Relaxed structures: C2 Ni5Ge3(100) on Fm-3m Mg2Ge(110)

2 cells of Ni5Ge3(100) on 3 of Mg2Ge(110), with [001] along [001]; the film is strained by +1.0% and +0.9% in the plane and −0.8% along its normal. The learned potential PET-MAD placed the film on the substrate, for up to three pairs of terminations. DFT then relaxed up to 6 Å on each side of the interface, with the rest of the substrate held and the rest of the film rigid, and the same atoms of each slab alone.

The interface (66 Ge, 60 Mg and 60 Ni atoms), relaxed in r2SCAN+rVV10:
186
Lattice="0 6.3425 0 -13.4545 0 0 0 0 48" pbc="T T F"
Ge -11.211 3.172 6.764
Ge -6.726 3.172 6.764
Ge -2.241 3.172 6.764
Mg -8.969 1.714 6.856
Mg -4.484 1.714 6.856
Mg 0.001 1.714 6.856
Mg -8.969 4.628 6.859
Mg -4.484 4.628 6.859
Mg 0.001 4.628 6.859
Ge -8.97 0 8.979
Ge -4.485 0 8.979
Ge 0 0 8.979
Mg -11.212 1.612 9.01
Mg -6.727 1.612 9.01
Mg -2.242 1.612 9.01
Mg -11.211 4.731 9.009
Mg -6.726 4.731 9.009
Mg -2.241 4.731 9.009
Mg -8.97 1.586 11.277
Mg -4.485 1.586 11.277
Mg 0 1.586 11.277
Ge -11.212 3.171 11.277
Ge -6.727 3.171 11.277
Ge -2.242 3.171 11.277
Mg -8.97 4.757 11.277
Mg -4.485 4.757 11.277
Mg 0 4.757 11.277
Ge -8.97 0 13.519
Ge -4.485 0 13.519
Ge 0 0 13.519
Mg -11.212 1.586 13.519
Mg -6.727 1.586 13.519
Mg -2.242 1.586 13.519
Mg -11.212 4.757 13.519
Mg -6.727 4.757 13.519
Mg -2.242 4.757 13.519
Mg -8.97 1.586 15.762
Mg -4.485 1.586 15.762
Mg 0 1.586 15.762
Ge -11.212 3.171 15.762
Ge -6.727 3.171 15.762
Ge -2.242 3.171 15.762
Mg -8.97 4.757 15.762
Mg -4.485 4.757 15.762
Mg 0 4.757 15.762
Ge -8.97 0 18.004
Ge -4.485 0 18.004
Ge 0 0 18.004
Mg -11.212 1.586 18.004
Mg -6.727 1.586 18.004
Mg -2.242 1.586 18.004
Mg -11.212 4.757 18.004
Mg -6.727 4.757 18.004
Mg -2.242 4.757 18.004
Mg -8.97 1.586 20.246
Mg -4.485 1.586 20.246
Mg 0 1.586 20.246
Ge -11.212 3.171 20.246
Ge -6.727 3.171 20.246
Ge -2.242 3.171 20.246
Mg -8.97 4.757 20.246
Mg -4.485 4.757 20.246
Mg 0 4.757 20.246
Ge -8.97 0.006 22.482
Ge -0.007 0.007 22.491
Mg -11.224 1.61 22.488
Mg -6.741 1.571 22.484
Mg -2.234 1.568 22.484
Mg -6.721 4.736 22.504
Mg -2.252 4.743 22.486
Mg -11.214 4.79 22.491
Ge -4.487 6.31 22.488
Mg -4.529 1.513 24.654
Mg -13.416 1.661 24.725
Mg -9.005 1.701 24.673
Ge -11.227 3.245 24.723
Ge -2.254 3.15 24.719
Mg -8.91 4.792 24.747
Mg -0.054 4.793 24.727
Ge -6.723 3.148 24.777
Mg -4.504 4.634 24.759
Ge -8.975 0.174 26.781
Mg -11.237 5.011 26.762
Ge -0.002 0.136 26.938
Mg -2.496 1.593 26.861
Ge -4.52 6.052 26.997
Mg -6.393 1.703 27.088
Mg -2.039 4.736 27.135
Mg -11.303 1.872 27.3
Mg -6.952 4.741 27.38
Ni -4.343 4.091 28.598
Ni -7.997 0.797 28.782
Ni -1.183 0.805 28.807
Ni -11.032 3.929 28.948
Ge -8.946 2.923 29.246
Ge -2.234 2.929 29.244
Ni -12.405 6.045 29.162
Ge -10.034 6.031 29.233
Ni -5.665 6.214 29.186
Ni -13.262 2.895 29.294
Ni -6.63 2.924 29.31
Ge -3.311 6.126 29.354
Ni -11.08 1.824 30.03
Ni -4.407 1.977 29.997
Ni -1.19 5.047 30.022
Ni -7.89 5.061 30.08
Ge -5.674 4.363 30.81
Ge -13.302 1.108 30.867
Ge -6.609 1.135 30.89
Ni -3.352 4.104 30.939
Ge -12.44 4.317 30.904
Ni -8.957 0.897 31.008
Ni -2.212 0.995 30.984
Ni -10.006 4.03 31.098
Ni -4.563 0.041 31.627
Ni -11.323 6.318 31.631
Ni -7.667 3.177 31.691
Ni -0.991 3.191 31.651
Ge -10.334 2.11 32.397
Ge -3.632 2.177 32.364
Ge -8.645 5.33 32.393
Ge -1.995 5.329 32.355
Ni -4.612 4.292 33.039
Ni -7.707 1.121 33.09
Ni -0.974 1.115 33.065
Ni -11.36 4.268 33.069
Ge -12.417 0.022 33.734
Ge -5.683 0.034 33.729
Ge -13.36 3.2 33.771
Ge -6.614 3.205 33.785
Ni -10.089 0.145 33.908
Ni -3.362 0.145 33.908
Ni -8.961 3.32 33.903
Ni -2.233 3.32 33.903
Ni -11.194 2.348 34.633
Ni -4.466 2.348 34.633
Ni -7.83 5.507 34.614
Ni -1.103 5.507 34.614
Ni -13.429 1.352 35.344
Ni -6.702 1.352 35.344
Ni -12.29 4.564 35.342
Ni -5.562 4.564 35.342
Ge -9.036 1.471 35.498
Ge -2.309 1.471 35.498
Ge -9.957 4.653 35.518
Ge -3.23 4.653 35.518
Ni -11.114 0.434 36.228
Ni -4.387 0.434 36.228
Ni -7.875 3.592 36.206
Ni -1.147 3.592 36.206
Ge -12.162 2.551 36.863
Ge -5.434 2.551 36.863
Ge -6.86 5.714 36.867
Ge -0.133 5.714 36.867
Ni -7.905 1.5 37.573
Ni -1.178 1.5 37.573
Ni -11.111 4.672 37.577
Ni -4.384 4.672 37.577
Ge -8.992 3.602 38.334
Ge -2.265 3.602 38.334
Ge -10.022 0.431 38.35
Ge -3.295 0.431 38.35
Ni -12.423 0.538 38.504
Ni -5.695 0.538 38.504
Ni -13.325 3.709 38.501
Ni -6.597 3.709 38.501
Ni -11.055 2.595 38.977
Ni -4.328 2.595 38.977
Ni -7.959 5.767 38.982
Ni -1.232 5.767 38.982
Ni -8.691 1.65 39.936
Ni -1.963 1.65 39.936
Ni -10.315 4.816 39.933
Ni -3.588 4.816 39.933
Ge -13.134 2.01 40.293
Ge -6.407 2.01 40.293
Ge -12.602 5.178 40.288
Ge -5.875 5.178 40.288
Ni -11.079 0.763 40.658
Ni -4.351 0.763 40.658
Ni -7.927 3.937 40.656
Ni -1.2 3.937 40.656
Ge -10.135 2.888 41.268
Ge -3.408 2.888 41.268
Ge -8.881 6.061 41.272
Ge -2.154 6.061 41.272

The strained slab of C2 Ni5Ge3(100) alone (36 Ge and 60 Ni atoms), relaxed in r2SCAN+rVV10:
96
Lattice="0 6.3425 0 -13.4545 0 0 0 0 25.6" pbc="T T F"
Ni -7.921 0.835 6.564
Ni -1.193 0.835 6.564
Ni -11.096 4.01 6.569
Ni -4.368 4.01 6.57
Ge -8.96 2.925 6.884
Ge -2.233 2.924 6.885
Ge -10.059 6.099 6.887
Ge -3.331 6.099 6.888
Ni -13.302 2.912 7.048
Ni -6.575 2.911 7.048
Ni -12.448 6.085 7.051
Ni -5.721 6.086 7.05
Ni -11.078 1.85 7.708
Ni -4.35 1.85 7.708
Ni -7.947 5.023 7.713
Ni -1.22 5.022 7.713
Ge -13.311 1.167 8.612
Ge -6.584 1.167 8.612
Ge -12.434 4.335 8.606
Ge -5.706 4.335 8.605
Ni -8.96 0.866 8.705
Ni -2.233 0.865 8.706
Ni -10.053 4.013 8.711
Ni -3.326 4.014 8.711
Ni -7.73 3.18 9.419
Ni -1.003 3.18 9.419
Ni -11.271 6.34 9.404
Ni -4.543 6.34 9.404
Ge -10.318 2.113 10.092
Ge -3.591 2.113 10.092
Ge -8.719 5.296 10.083
Ge -1.991 5.296 10.084
Ni -7.7 1.081 10.788
Ni -0.972 1.081 10.787
Ni -11.341 4.241 10.776
Ni -4.614 4.241 10.776
Ge -13.351 3.174 11.507
Ge -6.624 3.174 11.508
Ge -12.412 6.34 11.466
Ge -5.685 6.34 11.466
Ni -10.088 0.113 11.641
Ni -3.361 0.113 11.641
Ni -8.96 3.287 11.636
Ni -2.232 3.287 11.636
Ni -7.829 5.474 12.347
Ni -1.102 5.474 12.347
Ni -11.193 2.315 12.366
Ni -4.465 2.315 12.366
Ni -13.428 1.319 13.076
Ni -6.701 1.319 13.076
Ni -12.289 4.532 13.074
Ni -5.561 4.532 13.074
Ge -9.035 1.438 13.231
Ge -2.308 1.438 13.231
Ge -9.957 4.621 13.25
Ge -3.229 4.621 13.25
Ni -7.874 3.559 13.939
Ni -1.147 3.559 13.939
Ni -11.113 0.401 13.961
Ni -4.386 0.401 13.961
Ge -12.161 2.518 14.595
Ge -5.433 2.518 14.595
Ge -6.859 5.681 14.6
Ge -0.132 5.681 14.6
Ni -7.904 1.467 15.306
Ni -1.177 1.467 15.306
Ni -11.11 4.64 15.309
Ni -4.383 4.64 15.309
Ge -10.021 0.398 16.083
Ge -3.294 0.398 16.083
Ge -8.991 3.569 16.066
Ge -2.264 3.569 16.066
Ni -12.422 0.506 16.236
Ni -5.694 0.506 16.236
Ni -13.324 3.676 16.233
Ni -6.596 3.676 16.233
Ni -11.054 2.562 16.71
Ni -4.327 2.562 16.71
Ni -7.958 5.735 16.715
Ni -1.231 5.735 16.715
Ni -8.69 1.617 17.668
Ni -1.962 1.617 17.668
Ni -10.314 4.784 17.666
Ni -3.587 4.784 17.666
Ge -13.133 1.977 18.025
Ge -6.406 1.977 18.025
Ge -12.601 5.146 18.021
Ge -5.874 5.146 18.021
Ni -11.078 0.73 18.39
Ni -4.35 0.73 18.39
Ni -7.926 3.904 18.388
Ni -1.199 3.904 18.388
Ge -10.134 2.855 19
Ge -3.407 2.855 19
Ge -8.88 6.028 19.004
Ge -2.153 6.028 19.004

The interface (66 Ge, 60 Mg and 60 Ni atoms), relaxed in r2SCAN+rVV10:
186
Lattice="0 6.3425 0 -13.4545 0 0 0 0 48" pbc="T T F"
Ge -11.211 3.172 6.588
Ge -6.726 3.172 6.588
Ge -2.241 3.172 6.588
Mg -8.969 1.714 6.68
Mg -4.484 1.714 6.68
Mg 0.001 1.714 6.68
Mg -8.969 4.628 6.683
Mg -4.484 4.628 6.683
Mg 0.001 4.628 6.683
Ge -8.97 0 8.803
Ge -4.485 0 8.803
Ge 0 0 8.803
Mg -11.212 1.612 8.834
Mg -6.727 1.612 8.834
Mg -2.242 1.612 8.834
Mg -11.211 4.731 8.833
Mg -6.726 4.731 8.833
Mg -2.241 4.731 8.833
Mg -8.97 1.586 11.101
Mg -4.485 1.586 11.101
Mg 0 1.586 11.101
Ge -11.212 3.171 11.101
Ge -6.727 3.171 11.101
Ge -2.242 3.171 11.101
Mg -8.97 4.757 11.101
Mg -4.485 4.757 11.101
Mg 0 4.757 11.101
Ge -8.97 0 13.343
Ge -4.485 0 13.343
Ge 0 0 13.343
Mg -11.212 1.586 13.343
Mg -6.727 1.586 13.343
Mg -2.242 1.586 13.343
Mg -11.212 4.757 13.343
Mg -6.727 4.757 13.343
Mg -2.242 4.757 13.343
Mg -8.97 1.586 15.585
Mg -4.485 1.586 15.585
Mg 0 1.586 15.585
Ge -11.212 3.171 15.585
Ge -6.727 3.171 15.585
Ge -2.242 3.171 15.585
Mg -8.97 4.757 15.585
Mg -4.485 4.757 15.585
Mg 0 4.757 15.585
Ge -8.97 0 17.828
Ge -4.485 0 17.828
Ge 0 0 17.828
Mg -11.212 1.586 17.828
Mg -6.727 1.586 17.828
Mg -2.242 1.586 17.828
Mg -11.212 4.757 17.828
Mg -6.727 4.757 17.828
Mg -2.242 4.757 17.828
Mg -8.97 1.586 20.07
Mg -4.485 1.586 20.07
Mg 0 1.586 20.07
Ge -11.212 3.171 20.07
Ge -6.727 3.171 20.07
Ge -2.242 3.171 20.07
Mg -8.97 4.757 20.07
Mg -4.485 4.757 20.07
Mg 0 4.757 20.07
Ge -8.952 0.01 22.338
Ge -0.008 0.01 22.275
Mg -11.178 1.605 22.328
Mg -2.268 1.59 22.304
Mg -6.675 4.748 22.307
Mg -11.227 4.785 22.282
Mg -2.275 4.751 22.334
Mg -6.75 1.588 22.364
Ge -4.505 6.341 22.367
Mg -8.914 4.568 24.318
Mg -0.072 1.591 24.474
Ge -2.253 3.147 24.547
Ge -11.197 3.205 24.532
Mg -0.012 4.711 24.475
Mg -4.408 1.558 24.633
Ge -6.734 3.111 24.666
Mg -4.476 4.687 24.672
Mg -9.048 1.449 24.898
Mg -10.965 5.518 26.245
Ge -0.003 0.004 26.582
Mg -2.025 4.684 26.774
Ge -4.383 0.02 26.903
Mg -11.867 2.087 26.908
Mg -7.044 4.842 26.902
Mg -6.618 1.764 27.036
Mg -2.105 1.549 27.312
Ge -9.366 1.089 27.897
Ge -4.361 3.987 28.114
Ge -11.001 4.082 28.375
Ni -12.281 6.248 28.676
Ni -8.584 3.162 28.792
Ni -5.707 6.274 28.799
Ni -2.098 3.418 29.015
Ni -3.186 5.827 29.056
Ni -4.202 1.944 29.288
Ni -11 2.023 29.45
Ge -13.382 2.115 29.423
Ge -0.883 5.356 29.401
Ni -9.854 5.703 29.413
Ge -7.626 5.182 29.52
Ge -6.541 2.049 29.671
Ni -1.996 1.277 30.344
Ni -5.19 4.348 30.374
Ni -8.76 1.29 30.469
Ni -11.961 4.472 30.489
Ni -13.25 0.204 31.076
Ge -4.195 0.246 31.066
Ge -9.943 3.42 31.125
Ni -0.829 3.425 31.138
Ni -6.548 0.079 31.151
Ge -10.914 0.32 31.227
Ge -3.219 3.345 31.164
Ni -7.596 3.419 31.171
Ni -5.283 2.347 31.845
Ni -2.174 5.556 31.783
Ni -12.035 2.395 31.859
Ni -8.887 5.54 31.852
Ge -7.827 1.346 32.63
Ge -1.115 1.366 32.585
Ge -6.224 4.519 32.629
Ge -13.008 4.561 32.638
Ni -5.297 0.335 33.284
Ni -12.074 0.357 33.312
Ni -8.852 3.49 33.3
Ni -2.109 3.514 33.286
Ge -9.979 5.603 33.941
Ge -3.251 5.603 33.941
Ge -10.903 2.443 33.988
Ge -4.176 2.443 33.988
Ni -13.243 2.543 34.125
Ni -6.515 2.543 34.125
Ni -7.644 5.711 34.13
Ni -0.917 5.711 34.13
Ni -12.112 4.73 34.837
Ni -5.385 4.73 34.837
Ni -8.748 1.571 34.855
Ni -2.021 1.571 34.855
Ni -10.984 0.575 35.566
Ni -4.257 0.575 35.566
Ni -9.844 3.787 35.564
Ni -3.117 3.787 35.564
Ge -13.318 0.694 35.721
Ge -6.591 0.694 35.721
Ge -7.512 3.876 35.74
Ge -0.785 3.876 35.74
Ni -12.181 2.799 36.409
Ni -5.454 2.799 36.409
Ni -8.637 5.988 36.449
Ni -1.909 5.988 36.449
Ge -9.649 1.756 37.092
Ge -2.922 1.756 37.092
Ge -11.19 4.925 37.082
Ge -4.463 4.925 37.082
Ni -12.232 0.722 37.807
Ni -5.505 0.722 37.807
Ni -8.677 3.892 37.815
Ni -1.949 3.892 37.815
Ge -13.295 2.794 38.529
Ge -6.567 2.794 38.529
Ni -10.937 2.929 38.593
Ni -4.21 2.929 38.593
Ge -7.569 6.001 38.595
Ge -0.841 6.001 38.595
Ni -9.972 6.154 38.62
Ni -3.245 6.154 38.62
Ni -8.708 1.876 39.335
Ni -1.98 1.876 39.335
Ni -12.154 5.1 39.28
Ni -5.427 5.1 39.28
Ni -7.665 3.983 40.113
Ni -0.938 3.983 40.113
Ni -13.143 1.032 40.207
Ni -6.416 1.032 40.207
Ge -9.965 4.216 40.32
Ge -3.238 4.216 40.32
Ge -10.776 1.15 40.445
Ge -4.049 1.15 40.445
Ni -8.677 6.182 40.733
Ni -1.95 6.182 40.733
Ni -12.058 3.241 40.799
Ni -5.331 3.241 40.799
Ge -13.204 5.373 41.466
Ge -6.477 5.373 41.466

The strained slab of C2 Ni5Ge3(100) alone (36 Ge and 60 Ni atoms), relaxed in r2SCAN+rVV10:
96
Lattice="0 6.3425 0 -13.4545 0 0 0 0 26.88" pbc="T T F"
Ge -11.09 4.084 6.784
Ge -4.363 4.084 6.783
Ni -8.872 3.223 7.534
Ni -2.145 3.223 7.534
Ni -12.181 6.183 7.473
Ni -5.453 6.183 7.473
Ge -6.759 1.897 7.792
Ge -0.033 1.896 7.79
Ge -7.552 5.184 7.935
Ge -0.825 5.183 7.935
Ni -11.147 2.095 8.119
Ni -4.419 2.095 8.119
Ni -9.846 5.388 8.205
Ni -3.119 5.388 8.206
Ni -8.825 1.206 8.932
Ni -2.099 1.206 8.931
Ni -12.088 4.363 9.008
Ni -5.361 4.362 9.007
Ni -7.55 3.271 9.61
Ni -0.822 3.27 9.609
Ni -13.28 0.18 9.652
Ni -6.553 0.178 9.652
Ge -10.922 0.318 9.747
Ge -4.195 0.318 9.746
Ge -9.951 3.449 9.702
Ge -3.224 3.449 9.702
Ni -12.02 2.394 10.486
Ni -5.293 2.394 10.486
Ni -8.777 5.561 10.471
Ni -2.05 5.561 10.471
Ge -7.844 1.355 11.168
Ge -1.117 1.355 11.168
Ge -13.099 4.521 11.176
Ge -6.371 4.521 11.177
Ni -8.851 3.464 11.822
Ni -2.124 3.464 11.822
Ni -12.052 0.304 11.858
Ni -5.325 0.304 11.858
Ge -9.984 5.585 12.525
Ge -3.257 5.585 12.525
Ge -10.908 2.425 12.572
Ge -4.181 2.425 12.572
Ni -13.248 2.525 12.71
Ni -6.521 2.525 12.71
Ni -7.649 5.693 12.715
Ni -0.922 5.693 12.715
Ni -8.754 1.553 13.44
Ni -2.026 1.553 13.44
Ni -12.118 4.713 13.421
Ni -5.391 4.713 13.421
Ni -9.85 3.77 14.148
Ni -3.123 3.77 14.148
Ni -10.989 0.557 14.151
Ni -4.262 0.557 14.151
Ge -13.324 0.676 14.305
Ge -6.596 0.676 14.305
Ge -7.518 3.859 14.324
Ge -0.79 3.859 14.324
Ni -12.186 2.781 14.994
Ni -5.459 2.781 14.994
Ni -8.642 5.971 15.034
Ni -1.915 5.971 15.034
Ge -9.655 1.739 15.677
Ge -2.928 1.739 15.677
Ge -11.195 4.908 15.667
Ge -4.468 4.908 15.667
Ni -12.238 0.705 16.392
Ni -5.511 0.705 16.392
Ni -8.682 3.874 16.4
Ni -1.955 3.874 16.4
Ge -13.3 2.777 17.113
Ge -6.573 2.777 17.113
Ni -10.943 2.911 17.177
Ni -4.216 2.911 17.177
Ge -7.574 5.984 17.18
Ge -0.847 5.984 17.18
Ni -9.977 6.136 17.204
Ni -3.25 6.136 17.204
Ni -8.713 1.859 17.919
Ni -1.986 1.859 17.919
Ni -12.16 5.082 17.864
Ni -5.433 5.082 17.864
Ni -7.67 3.966 18.697
Ni -0.943 3.966 18.697
Ni -13.149 1.014 18.791
Ni -6.422 1.014 18.791
Ge -9.971 4.199 18.904
Ge -3.244 4.199 18.904
Ge -10.782 1.132 19.029
Ge -4.055 1.132 19.029
Ni -8.683 6.164 19.318
Ni -1.956 6.164 19.318
Ni -12.064 3.223 19.384
Ni -5.336 3.223 19.384
Ge -13.21 5.355 20.05
Ge -6.482 5.355 20.05

The interface (66 Ge, 60 Mg and 60 Ni atoms), relaxed in r2SCAN+rVV10:
186
Lattice="0 6.3425 0 -13.4545 0 0 0 0 48" pbc="T T F"
Ge -11.211 3.172 6.769
Ge -6.726 3.172 6.769
Ge -2.241 3.172 6.769
Mg -8.969 1.714 6.862
Mg -4.484 1.714 6.862
Mg 0.001 1.714 6.862
Mg -8.969 4.628 6.864
Mg -4.484 4.628 6.864
Mg 0.001 4.628 6.864
Ge -8.97 0 8.985
Ge -4.485 0 8.985
Ge 0 0 8.985
Mg -11.212 1.612 9.016
Mg -6.727 1.612 9.016
Mg -2.242 1.612 9.016
Mg -11.211 4.731 9.015
Mg -6.726 4.731 9.015
Mg -2.241 4.731 9.015
Mg -8.97 1.586 11.282
Mg -4.485 1.586 11.282
Mg 0 1.586 11.282
Ge -11.212 3.171 11.282
Ge -6.727 3.171 11.282
Ge -2.242 3.171 11.282
Mg -8.97 4.757 11.282
Mg -4.485 4.757 11.282
Mg 0 4.757 11.282
Ge -8.97 0 13.525
Ge -4.485 0 13.525
Ge 0 0 13.525
Mg -11.212 1.586 13.525
Mg -6.727 1.586 13.525
Mg -2.242 1.586 13.525
Mg -11.212 4.757 13.525
Mg -6.727 4.757 13.525
Mg -2.242 4.757 13.525
Mg -8.97 1.586 15.767
Mg -4.485 1.586 15.767
Mg 0 1.586 15.767
Ge -11.212 3.171 15.767
Ge -6.727 3.171 15.767
Ge -2.242 3.171 15.767
Mg -8.97 4.757 15.767
Mg -4.485 4.757 15.767
Mg 0 4.757 15.767
Ge -8.97 0 18.009
Ge -4.485 0 18.009
Ge 0 0 18.009
Mg -11.212 1.586 18.009
Mg -6.727 1.586 18.009
Mg -2.242 1.586 18.009
Mg -11.212 4.757 18.009
Mg -6.727 4.757 18.009
Mg -2.242 4.757 18.009
Mg -8.97 1.586 20.252
Mg -4.485 1.586 20.252
Mg 0 1.586 20.252
Ge -11.212 3.171 20.252
Ge -6.727 3.171 20.252
Ge -2.242 3.171 20.252
Mg -8.97 4.757 20.252
Mg -4.485 4.757 20.252
Mg 0 4.757 20.252
Ge -13.443 0.012 22.467
Mg -11.199 1.596 22.514
Mg -6.727 1.563 22.503
Mg -2.25 1.572 22.457
Mg -6.736 4.734 22.498
Mg -11.187 4.77 22.508
Mg -2.26 4.77 22.474
Ge -8.964 6.339 22.523
Ge -4.499 6.322 22.484
Ge -2.264 3.167 24.643
Mg -13.439 4.742 24.643
Mg -4.437 1.533 24.709
Mg -0.017 1.683 24.663
Mg -4.537 4.691 24.731
Mg -8.987 1.599 24.781
Ge -6.716 3.122 24.751
Ge -11.207 3.207 24.807
Mg -8.926 4.69 24.775
Ge -13.433 0.096 26.708
Mg -2.211 4.931 26.666
Mg -6.489 1.625 26.95
Ge -9.039 6.254 26.91
Mg -2.362 1.704 27.003
Ge -4.468 6.248 26.961
Mg -11.196 1.589 27.14
Mg -11.357 4.701 27.177
Mg -6.692 4.623 27.313
Ge -9.054 3.486 28.74
Ge -0.882 0.318 28.945
Ge -2.156 3.611 28.93
Ge -7.811 0.503 28.961
Ni -3.354 5.757 29.13
Ni -10.035 5.815 29.226
Ni -6.709 2.635 29.342
Ni -13.395 2.64 29.453
Ge -4.666 1.462 29.645
Ge -11.365 1.479 29.885
Ge -11.997 4.596 29.941
Ge -5.284 4.612 30.007
Ni -2.385 1.643 30.181
Ni -7.6 4.85 30.161
Ni -9.1 1.702 30.412
Ni -0.825 4.848 30.375
Ni -13.444 0.787 31.125
Ni -6.738 0.773 31.102
Ni -9.829 4.004 31.084
Ni -3.147 4.025 31.09
Ni -4.354 6.258 31.493
Ni -5.36 2.775 31.597
Ni -11.079 6.129 31.57
Ni -12.117 2.871 31.671
Ge -1.055 2.928 31.797
Ge -7.743 2.979 31.822
Ge -8.738 6.093 31.86
Ge -2.039 6.144 31.893
Ni -6.538 5.053 32.504
Ni -9.905 1.98 32.635
Ni -3.108 1.968 32.58
Ni -13.29 5.091 32.582
Ge -12.319 0.875 33.245
Ge -5.602 0.865 33.231
Ge -4.231 4.047 33.225
Ge -10.922 4.088 33.239
Ni -13.385 2.987 33.914
Ni -6.636 2.998 33.922
Ni -9.904 6.181 33.916
Ni -3.231 6.175 33.911
Ge -7.81 5.127 34.609
Ge -1.083 5.127 34.609
Ge -8.735 1.967 34.656
Ge -2.007 1.967 34.656
Ni -11.074 2.067 34.793
Ni -4.347 2.067 34.793
Ni -12.203 5.235 34.798
Ni -5.476 5.235 34.798
Ni -13.307 1.095 35.523
Ni -6.58 1.095 35.523
Ni -9.944 4.254 35.504
Ni -3.217 4.254 35.504
Ni -8.815 0.099 36.234
Ni -2.088 0.099 36.234
Ni -7.676 3.311 36.232
Ni -0.949 3.311 36.232
Ge -11.15 0.218 36.389
Ge -4.423 0.218 36.389
Ge -12.071 3.4 36.408
Ge -5.344 3.4 36.408
Ni -10.071 2.304 37.067
Ni -3.343 2.304 37.067
Ni -13.141 5.491 37.088
Ni -6.414 5.491 37.088
Ge -7.424 1.274 37.763
Ge -0.696 1.274 37.763
Ge -9.104 4.439 37.761
Ge -2.377 4.439 37.761
Ni -10.059 0.221 38.487
Ni -3.332 0.221 38.487
Ni -13.187 3.39 38.488
Ni -6.46 3.39 38.488
Ni -8.783 2.52 39.127
Ni -2.056 2.52 39.127
Ni -7.741 5.686 39.122
Ni -1.014 5.686 39.122
Ge -11.177 2.244 39.25
Ge -4.449 2.244 39.25
Ge -12.071 5.415 39.264
Ge -5.344 5.415 39.264
Ni -13.409 1.512 40.138
Ni -6.682 1.512 40.138
Ni -9.841 4.684 40.138
Ni -3.114 4.684 40.138
Ni -11.197 0.486 40.842
Ni -4.47 0.486 40.842
Ni -12.05 3.646 40.841
Ni -5.323 3.646 40.841
Ge -8.8 0.429 40.957
Ge -2.072 0.429 40.957
Ge -7.72 3.6 40.962
Ge -0.992 3.6 40.962
Ni -9.841 2.515 41.27
Ni -3.114 2.515 41.27
Ni -13.406 5.685 41.267
Ni -6.679 5.685 41.267

The strained slab of C2 Ni5Ge3(100) alone (36 Ge and 60 Ni atoms), relaxed in r2SCAN+rVV10:
96
Lattice="0 6.3425 0 -13.4545 0 0 0 0 25.6" pbc="T T F"
Ge -7.662 0.506 6.561
Ge -0.934 0.506 6.561
Ge -8.933 3.661 6.564
Ge -2.206 3.661 6.564
Ni -13.441 2.627 7.222
Ni -6.714 2.627 7.222
Ni -9.874 5.794 7.207
Ni -3.147 5.794 7.208
Ge -11.377 1.373 7.523
Ge -4.65 1.373 7.524
Ge -11.944 4.571 7.6
Ge -5.217 4.571 7.6
Ni -9.094 1.737 7.973
Ni -2.366 1.737 7.973
Ni -7.508 4.913 7.957
Ni -0.781 4.913 7.957
Ni -13.453 0.806 8.873
Ni -6.725 0.806 8.873
Ni -9.834 3.994 8.879
Ni -3.106 3.993 8.879
Ni -12.079 2.832 9.348
Ni -5.352 2.832 9.348
Ni -11.152 6.079 9.357
Ni -4.425 6.079 9.357
Ge -7.76 2.982 9.517
Ge -1.032 2.982 9.517
Ge -8.771 6.151 9.537
Ge -2.044 6.151 9.537
Ni -9.866 1.934 10.32
Ni -3.139 1.934 10.32
Ni -13.339 5.079 10.282
Ni -6.612 5.079 10.283
Ge -12.338 0.869 10.995
Ge -5.611 0.869 10.995
Ge -10.939 4.045 10.984
Ge -4.212 4.045 10.985
Ni -13.373 2.98 11.628
Ni -6.646 2.98 11.628
Ni -9.889 6.158 11.645
Ni -3.162 6.158 11.645
Ge -7.802 5.112 12.341
Ge -1.074 5.112 12.341
Ge -8.726 1.952 12.388
Ge -1.998 1.952 12.388
Ni -11.066 2.051 12.526
Ni -4.338 2.051 12.526
Ni -12.194 5.219 12.531
Ni -5.467 5.219 12.531
Ni -9.935 4.239 13.237
Ni -3.208 4.239 13.237
Ni -13.298 1.079 13.256
Ni -6.571 1.079 13.256
Ni -8.807 0.083 13.967
Ni -2.079 0.083 13.967
Ni -7.667 3.296 13.964
Ni -0.94 3.296 13.964
Ge -11.141 0.202 14.121
Ge -4.414 0.202 14.121
Ge -12.062 3.385 14.14
Ge -5.335 3.385 14.14
Ni -10.062 2.288 14.799
Ni -3.335 2.288 14.799
Ni -13.133 5.475 14.82
Ni -6.405 5.475 14.82
Ge -7.415 1.258 15.495
Ge -0.688 1.258 15.495
Ge -9.096 4.423 15.493
Ge -2.368 4.423 15.493
Ni -10.05 0.205 16.22
Ni -3.323 0.205 16.22
Ni -13.178 3.374 16.221
Ni -6.451 3.374 16.221
Ni -8.774 2.504 16.859
Ni -2.047 2.504 16.859
Ni -7.732 5.671 16.854
Ni -1.005 5.671 16.854
Ge -11.168 2.229 16.983
Ge -4.441 2.229 16.983
Ge -12.062 5.399 16.996
Ge -5.335 5.399 16.996
Ni -13.4 1.496 17.871
Ni -6.673 1.496 17.871
Ni -9.832 4.668 17.87
Ni -3.105 4.668 17.87
Ni -11.188 0.47 18.574
Ni -4.461 0.47 18.574
Ni -12.041 3.63 18.574
Ni -5.314 3.63 18.574
Ge -8.791 0.413 18.689
Ge -2.063 0.413 18.689
Ge -7.711 3.584 18.694
Ge -0.984 3.584 18.694
Ni -9.832 2.499 19.003
Ni -3.105 2.499 19.003
Ni -13.397 5.669 18.999
Ni -6.67 5.669 18.999
